Relaxed structures from a DFT study of the aqueous equilibrium [TaOF3(OH)(H2O)]⁻ ⇌ [TaOF3(OH)2]²⁻ + H⁺

They can include metastable forms and fragments. Learned potentials proposed many of the starting structures.

A dissolved species (3 F, 2 H, 3 O and 1 Ta atoms, charge -2, singlet), relaxed in B3LYP-D4 in a continuum of water:
9
pbc="F F F"
Ta 0.232 -0.176 0.387
F -0.549 0.432 2.136
F 1.797 0.943 0.964
F -0.534 1.629 -0.358
O 0.859 -1.767 0.952
O -1.567 -0.903 -0.135
O 1.05 -0.336 -1.442
H -2.187 -0.244 -0.479
H 0.898 0.422 -2.025

A dissolved species (3 F, 2 H, 3 O and 1 Ta atoms, charge -2, singlet), relaxed in B3LYP-D4 in a continuum of water:
9
pbc="F F F"
Ta 0.264 0.26 0.075
F 1.095 1.495 -1.274
F 0.648 -1.234 -1.335
F 2.177 -0.033 0.636
O -0.117 1.505 1.318
O -0.293 -1.279 1.241
O -1.481 0.392 -0.917
H -0.184 -2.154 0.841
H -2.11 1.048 -0.585

A dissolved species (3 F, 2 H, 3 O and 1 Ta atoms, charge -2, singlet), relaxed in B3LYP-D4 in a continuum of water:
9
pbc="F F F"
Ta 0.024 -0.182 0.331
F -0.105 0.823 -1.511
F -0.406 1.599 1.122
F 0.427 -1.784 -0.788
O 0.133 -1.045 1.907
O -1.948 -0.5 0.037
O 1.968 0.355 0.23
H -2.322 -0.128 -0.774
H 2.23 0.86 -0.553

A dissolved species (3 F, 2 H, 3 O and 1 Ta atoms, charge -2, singlet), relaxed in B3LYP-D4 in a continuum of water:
9
pbc="F F F"
Ta 0.288 0.177 0.041
F 2.094 -0.092 0.895
F -0.333 0.705 1.958
F 0.899 2.092 -0.099
O 0.785 -0.302 -1.621
O -1.575 0.758 -0.445
O -0.243 -1.666 0.647
H -1.808 0.705 -1.383
H -0.108 -2.378 0.007

A dissolved species (3 F, 2 H, 3 O and 1 Ta atoms, charge -2, singlet), relaxed in B3LYP-D4 in a continuum of water:
9
pbc="F F F"
Ta 0.002 -0.001 0.004
F -0.685 -0.179 -1.952
F -0.638 1.882 -0.137
F 0.523 -1.916 -0.195
O -1.892 -0.584 0.453
O 0.595 0.156 1.695
O 1.728 0.539 -0.921
H -2.104 -0.659 1.394
H 2.47 0.761 -0.341

A dissolved species with 12 outer waters (3 F, 26 H, 15 O and 1 Ta atoms, charge -2, singlet), relaxed in B3LYP-D4 in a continuum of water:
45
pbc="F F F"
Ta -0.082 0.695 1.014
F -0.995 1.095 2.755
F 1.568 1.516 1.834
F -0.566 2.701 0.649
O 0.381 -0.995 1.477
O -1.789 0.221 0.158
O 0.881 0.753 -0.755
H -2.209 0.811 -0.517
H 0.472 1.29 -1.47
O -0.227 2.479 -2.69
H 0.178 3.25 -2.217
H 0.095 2.52 -3.602
O -2.361 -0.36 4.663
H -1.858 0.111 3.97
H -2.109 -1.306 4.569
O 0.911 4.253 -0.948
H 1.765 3.766 -0.939
H 0.367 3.771 -0.282
O -1.46 -1.971 -1.53
H -1.57 -1.253 -0.861
H -0.503 -1.944 -1.749
O 3.89 -0.029 1.526
H 3.509 -0.846 1.134
H 3.114 0.551 1.653
O 3.078 2.442 -0.894
H 2.385 1.743 -0.806
H 3.477 2.286 -1.763
O -1.715 -3.075 4.439
H -1.399 -3.2 3.507
H -0.944 -3.272 4.992
O -2.789 1.657 -1.969
H -1.928 2.027 -2.266
H -2.914 0.861 -2.538
O 1.322 -1.619 -1.931
H 1.215 -0.709 -1.539
H 1.68 -1.48 -2.82
O -0.937 -3.28 1.841
H -0.305 -3.989 1.653
H -0.43 -2.435 1.681
O -2.971 -0.718 -3.427
H -2.385 -1.23 -2.81
H -2.473 -0.657 -4.255
O 2.542 -2.313 0.532
H 1.743 -1.902 0.95
H 2.343 -2.214 -0.421

A dissolved species with 12 outer waters (3 F, 26 H, 15 O and 1 Ta atoms, charge -2, singlet), relaxed in B3LYP-D4 in a continuum of water:
45
pbc="F F F"
Ta -0.972 0.786 -0.063
F -1.809 1.267 1.711
F 0.386 2.151 0.517
F -2.029 2.462 -0.73
O -0.088 -0.677 0.562
O -2.622 -0.226 -0.529
O -0.156 0.759 -1.862
H -3.411 0.3 -0.765
H 0.034 1.583 -2.369
O 2.529 -0.663 1.266
H 1.564 -0.629 1.032
H 2.75 -1.621 1.193
O 0.782 3.041 -3.104
H 1.515 3.021 -2.436
H 1.206 2.839 -3.951
O 0.73 -2.855 -0.88
H 0.359 -2.121 -0.329
H 1.106 -2.368 -1.646
O 2.714 0.399 3.793
H 2.681 -0.008 2.893
H 3.604 0.2 4.119
O -4.497 1.44 2.07
H -4.818 0.57 2.354
H -3.522 1.337 2.004
O 2.547 2.836 -1.019
H 2.984 1.951 -1.095
H 1.807 2.668 -0.399
O 2.841 -3.39 0.771
H 2.103 -3.285 0.114
H 3.626 -3.589 0.238
O -4.669 1.87 -0.716
H -3.775 2.269 -0.794
H -4.763 1.729 0.252
O -1.116 -2.42 2.429
H -2.039 -2.405 2.096
H -0.663 -1.799 1.812
O 3.609 0.287 -1.114
H 3.03 -0.169 -1.764
H 3.278 -0.036 -0.242
O -3.627 -2.119 1.162
H -3.279 -1.425 0.545
H -4.273 -1.655 1.716
O 1.691 -0.973 -2.713
H 0.972 -0.332 -2.45
H 1.682 -1 -3.681
